Computed properties of MgSnSb2O8 (C2/m)

This crystal was derived from CaSnP2O8 (C2/m; itself a constructed crystal) by replacing Ca by Mg, then replacing P by Sb.

Structure relaxed by HSE06 in the program VASP. Relaxed separately: r2SCAN (VASP) and the machine-learned potential MACE-MPA-0+D3(BJ).

Computing times, on virtual CPUs of a shared Intel Xeon server
Method | k-points | One run
HSE06 (VASP) | 3×3×2 | not given
r2SCAN (VASP) | 6×6×4 | not given
SCAN (GPAW) | 6×6×4 | 12 min on 8 CPUs
r2SCAN-L (VASP) | 6×6×4 | not given
DD-PBE0 (VASP) | 3×3×2 | not given
MACE-MPA-0+D3(BJ) | n/a | under 1 s on 1 CPU
One run is the wall time to compute the 12-atom cell from scratch, at fixed geometry with those k-points, plus any analysis of its bands, orbitals and charges, which differs between methods. One run of DD-PBE0 (VASP) leaves out the run for its permittivity. Semilocal runs correct the energies, forces and stresses of HSE06 (VASP) for a coarse k-mesh, and a single run's time leaves them out.

Spin-orbit coupling is left out of the properties listed below, though the crystal holds Sb. The HSE06 k-mesh is coarse, which can put its gap about 0.1 eV off.

The crystal is monoclinic (C2/m). Its primitive cell in fractional coordinates:
a, b, c = 5.247, 5.247, 6.543 Å; α, β, γ = 91.11°, 91.11°, 65.87°
O 0.2278 0.2278 0.4845
O 0.7722 0.7722 0.5155
O 0.2242 0.2242 0.012
O 0.7758 0.7758 0.988
O 0.2613 0.7788 0.7393
O 0.7387 0.2212 0.2607
O 0.2212 0.7387 0.2607
O 0.7788 0.2613 0.7393
Sb 0.342 0.342 0.2461
Sb 0.658 0.658 0.7539
Mg 0 0 0
Sn 0 0 0.5

Band gap (eV): HSE06 gives 2.51, r2SCAN gives 1.31
Formation energy (eV/atom): HSE06 gives −1.528, r2SCAN gives −1.693, MACE-MPA-0+D3(BJ) gives −1.724
Volume per atom (Å³): HSE06 gives 13.69, r2SCAN gives 13.47, MACE-MPA-0+D3(BJ) gives 13.48
Bulk modulus (GPa): MACE-MPA-0+D3(BJ) gives 72

In HSE06 the valence edge is mainly O p. The hybrid DD-PBE0 in the program VASP disagrees on the band gap, giving 3.16 eV. PBEsol in the program VASP disagrees on the band gap, giving 0.66 eV.

At 0 K, MACE-MPA-0+D3(BJ) finds no imaginary vibration in a supercell of 48 atoms.